Relaxed surfaces of W3S5Se5 (P1)

Miller indices refer to the conventional cell with roughly a = 9.6 Å, b = 9.6 Å, c = 21.2 Å, alpha = 90.0°, beta = 90.0°, gamma = 120.1°. A slab's termination, or an adsorbate's site, needn't be the most stable one. Unless it was free, the lattice is the bulk crystal's, which may come from another functional.

A (001) slab (30 S, 30 Se and 18 W atoms), relaxed in r2SCAN+rVV10 with the first 24 atoms held:
78
Lattice="9.5783 0 0 -4.743 8.322 0 0 0 33.1195" pbc="T T F"
Se 3.912 0.896 13.645
Se 2.872 7.162 13.617
Se 0.467 2.916 13.737
Se 6.557 5.05 13.702
Se 0.774 6.449 14.435
Se 4.433 4.349 14.475
Se 1.874 0.177 14.594
Se 7.947 2.255 14.629
Se 4.813 2.193 15.4
Se 1.265 4.341 15.425
Se 8.372 0.077 15.483
Se -2.325 6.373 15.525
Se 2.181 1.738 17.593
Se -1.393 3.851 17.68
Se 4.526 5.861 17.678
Se 0.949 7.927 17.665
Se 0.058 1.104 18.475
Se 6.089 3.119 18.524
Se -1.142 7.338 18.642
Se 2.478 5.174 18.673
Se 6.554 0.957 19.383
Se 5.286 7.286 19.395
Se 2.926 2.988 19.453
Se -0.736 5.182 19.518
S 1.483 1.627 7.382
S 4.673 1.628 7.37
S 7.877 1.623 7.408
S -0.101 4.4 7.376
S 3.093 4.401 7.412
S 6.284 4.405 7.373
S -1.683 7.177 7.411
S 1.514 7.175 7.377
S 4.706 7.175 7.382
W 3.083 2.538 8.94
W -0.096 2.563 8.942
W 6.267 2.558 8.925
W -1.694 5.312 8.937
W 1.484 5.333 8.937
W 4.704 5.335 8.942
W -3.287 8.109 8.944
W -0.067 8.11 8.934
W 3.114 8.084 8.942
S 1.485 1.628 10.493
S 4.688 1.632 10.471
S -0.104 4.407 10.486
S 6.284 4.39 10.475
S 1.506 7.174 10.483
S 4.707 7.174 10.495
Se 7.867 1.627 10.661
Se 3.089 4.401 10.666
Se -1.678 7.177 10.663
Se 1.611 0.93 22.457
Se 6.413 3.709 22.46
Se 1.64 6.485 22.454
S 4.795 0.938 22.633
S 7.999 0.933 22.629
S 0.033 3.705 22.628
S 3.227 3.717 22.644
S -1.557 6.487 22.636
S 4.832 6.473 22.649
W 3.215 0.003 24.184
W 6.392 0.027 24.176
W -1.556 2.775 24.177
W 1.622 2.797 24.178
W 4.802 2.775 24.186
W 0.027 5.549 24.176
W -3.151 5.57 24.187
W 3.243 5.553 24.19
W 4.832 8.32 24.182
S 1.608 0.935 25.71
S 4.803 0.934 25.744
S 7.994 0.935 25.738
S 0.03 3.709 25.738
S 3.219 3.708 25.746
S 6.418 3.705 25.713
S -1.549 6.482 25.743
S 1.633 6.487 25.708
S 4.833 6.483 25.75

A (001) slab (30 S, 30 Se and 18 W atoms), relaxed in r2SCAN+rVV10 with the first 35 atoms held:
78
Lattice="9.5783 0 0 -4.743 8.322 0 0 0 33.2658" pbc="T T F"
S 6.397 0.006 13.748
S 0.022 0.001 13.785
S 3.206 0.006 13.76
S -1.571 2.784 13.751
S 1.623 2.779 13.754
S 4.816 2.78 13.79
S -3.148 5.554 13.76
S 0.04 5.556 13.789
S 3.237 5.553 13.755
W 1.628 0.941 15.32
W 4.806 0.917 15.318
W 7.99 0.937 15.303
W 0.03 3.691 15.315
W 3.208 3.712 15.315
W 6.427 3.714 15.32
W -1.563 6.488 15.322
W 1.656 6.489 15.312
W 4.837 6.462 15.32
S 6.411 0.011 16.848
S 3.209 0.006 16.871
S -1.57 2.769 16.852
S 1.619 2.785 16.864
S -3.148 5.553 16.872
S 3.23 5.553 16.861
Se 0.013 0.006 17.038
Se 4.812 2.78 17.043
Se 0.045 5.556 17.041
Se 4.595 5.541 19.995
Se 0.892 7.596 20.022
Se 2.19 1.295 20.115
Se -1.298 3.429 20.08
Se 2.498 4.828 20.812
Se 6.156 2.728 20.853
Se 0.092 0.634 21.007
Se -1.145 6.878 20.972
Se 1.61 0.931 7.38
Se 6.415 3.705 7.38
Se 1.641 6.479 7.38
S 4.804 0.93 7.545
S 7.995 0.93 7.546
S 0.029 3.705 7.546
S 3.222 3.704 7.544
S -1.551 6.478 7.545
S 4.834 6.479 7.544
W 6.396 0.022 9.096
W -1.556 2.77 9.095
W 1.622 2.796 9.095
W 4.8 2.77 9.094
W 0.027 5.544 9.095
W 3.249 5.544 9.094
W -3.151 5.57 9.095
W -1.525 8.318 9.094
W 4.831 8.318 9.095
S 1.61 0.93 10.623
S 6.414 3.704 10.623
S 1.641 6.478 10.623
S 4.803 0.931 10.656
S 7.996 0.931 10.657
S 0.029 3.705 10.656
S 3.223 3.704 10.656
S -1.551 6.479 10.656
S 4.834 6.479 10.655
Se 6.529 0.575 21.78
Se 2.989 2.719 21.801
Se -0.595 4.75 21.899
Se 5.352 6.781 21.861
Se 3.891 0.105 24.041
Se 2.674 6.314 24.049
Se 0.334 2.198 24.085
Se 6.261 4.241 24.057
Se 7.807 1.497 24.929
Se -2.956 7.762 24.931
Se 4.191 3.572 25.009
Se 0.595 5.683 25.015
Se 4.653 1.415 25.847
Se -2.548 5.607 25.812
Se 3.494 7.659 25.796
Se 1.023 3.536 25.9
